Relaxed structures: BeCu2Br4

In BeCu2Br4, every Cu atom was replaced by Li, Ag or Au. Each began in the structure of BeCu2Br4, and the atoms and the lattice relaxed within its symmetry.

BeCu2Br4 (I-42m), relaxed in SCAN+rVV10 (VASP):
{"group": "I-42m", "cell": {"a": 5.559, "c": 10.383}, "sites": [["Be", "2a", 0, 0, 0], ["Br", "8i", 0.2347, 0.2347, 0.8863], ["Cu", "4d", 0, 0.5, 0.25]]}

BeCu2Br4 (I-42m), relaxed in rSCAN (VASP):
{"group": "I-42m", "cell": {"a": 5.665, "c": 10.351}, "sites": [["Be", "2a", 0, 0, 0], ["Br", "8i", 0.2296, 0.2296, 0.8844], ["Cu", "4d", 0, 0.5, 0.25]]}

BeCu2Br4 (I-42m), relaxed in M06-SX (VASP):
{"group": "I-42m", "cell": {"a": 5.642, "c": 10.403}, "sites": [["Be", "2a", 0, 0, 0], ["Br", "8i", 0.2318, 0.2318, 0.8876], ["Cu", "4d", 0, 0.5, 0.25]]}

BeLi2Br4 (I-42m), relaxed in PBEsol (our DFT code):
{"group": "I-42m", "cell": {"a": 5.961, "c": 10.148}, "sites": [["Be", "2a", 0, 0, 0], ["Br", "8i", 0.2178, 0.2178, 0.8834], ["Li", "4d", 0, 0.5, 0.25]]}

BeLi2Br4 (I-42m), relaxed in SCAN+rVV10 (VASP):
{"group": "I-42m", "cell": {"a": 5.868, "c": 10.264}, "sites": [["Be", "2a", 0, 0, 0], ["Br", "8i", 0.2219, 0.2219, 0.8844], ["Li", "4d", 0, 0.5, 0.25]]}

BeLi2Br4 (I-42m), relaxed in rSCAN (VASP):
{"group": "I-42m", "cell": {"a": 5.982, "c": 10.263}, "sites": [["Be", "2a", 0, 0, 0], ["Br", "8i", 0.2169, 0.2169, 0.8829], ["Li", "4d", 0, 0.5, 0.25]]}

BeLi2Br4 (I-42m), relaxed in HSE06 (VASP):
{"group": "I-42m", "cell": {"a": 6.04, "c": 10.247}, "sites": [["Be", "2a", 0, 0, 0], ["Br", "8i", 0.2135, 0.2135, 0.8819], ["Li", "4d", 0, 0.5, 0.25]]}

BeLi2Br4 (I-42m), relaxed in M06-SX (VASP):
{"group": "I-42m", "cell": {"a": 5.903, "c": 10.285}, "sites": [["Be", "2a", 0, 0, 0], ["Br", "8i", 0.2213, 0.2213, 0.8856], ["Li", "4d", 0, 0.5, 0.25]]}

BeAg2Br4 (I-42m), relaxed in PBEsol (our DFT code):
{"group": "I-42m", "cell": {"a": 6.091, "c": 10.598}, "sites": [["Ag", "4d", 0, 0.5, 0.25], ["Be", "2a", 0, 0, 0], ["Br", "8i", 0.2171, 0.2171, 0.8933]]}

BeAg2Br4 (I-42m), relaxed in SCAN+rVV10 (VASP):
{"group": "I-42m", "cell": {"a": 5.96, "c": 10.98}, "sites": [["Ag", "4d", 0, 0.5, 0.25], ["Be", "2a", 0, 0, 0], ["Br", "8i", 0.2232, 0.2232, 0.8977]]}

BeAg2Br4 (I-42m), relaxed in rSCAN (VASP):
{"group": "I-42m", "cell": {"a": 6.208, "c": 10.68}, "sites": [["Ag", "4d", 0, 0.5, 0.25], ["Be", "2a", 0, 0, 0], ["Br", "8i", 0.2132, 0.2132, 0.893]]}

BeAg2Br4 (I-42m), relaxed in HSE06 (VASP):
{"group": "I-42m", "cell": {"a": 6.323, "c": 10.703}, "sites": [["Ag", "4d", 0, 0.5, 0.25], ["Be", "2a", 0, 0, 0], ["Br", "8i", 0.2069, 0.2069, 0.8906]]}

BeAg2Br4 (I-42m), relaxed in M06-SX (VASP):
{"group": "I-42m", "cell": {"a": 5.999, "c": 11.154}, "sites": [["Ag", "4d", 0, 0.5, 0.25], ["Be", "2a", 0, 0, 0], ["Br", "8i", 0.2213, 0.2213, 0.8986]]}

BeAu2Br4 (I-42m), unstable to distortion according to a learned potential, relaxed in PBEsol (our DFT code):
{"group": "I-42m", "cell": {"a": 6.096, "c": 10.343}, "sites": [["Au", "4d", 0, 0.5, 0.25], ["Be", "2a", 0, 0, 0], ["Br", "8i", 0.2191, 0.2191, 0.8935]]}

BeAu2Br4 (I-42m), unstable to distortion according to a learned potential, relaxed in SCAN+rVV10 (VASP):
{"group": "I-42m", "cell": {"a": 5.894, "c": 10.811}, "sites": [["Au", "4d", 0, 0.5, 0.25], ["Be", "2a", 0, 0, 0], ["Br", "8i", 0.2277, 0.2277, 0.8986]]}

BeAu2Br4 (I-42m), unstable to distortion according to a learned potential, relaxed in rSCAN (VASP):
{"group": "I-42m", "cell": {"a": 6.136, "c": 10.594}, "sites": [["Au", "4d", 0, 0.5, 0.25], ["Be", "2a", 0, 0, 0], ["Br", "8i", 0.2176, 0.2176, 0.8945]]}

BeAu2Br4 (I-42m), unstable to distortion according to a learned potential, relaxed in HSE06 (VASP):
{"group": "I-42m", "cell": {"a": 6.216, "c": 10.613}, "sites": [["Au", "4d", 0, 0.5, 0.25], ["Be", "2a", 0, 0, 0], ["Br", "8i", 0.2118, 0.2118, 0.8913]]}
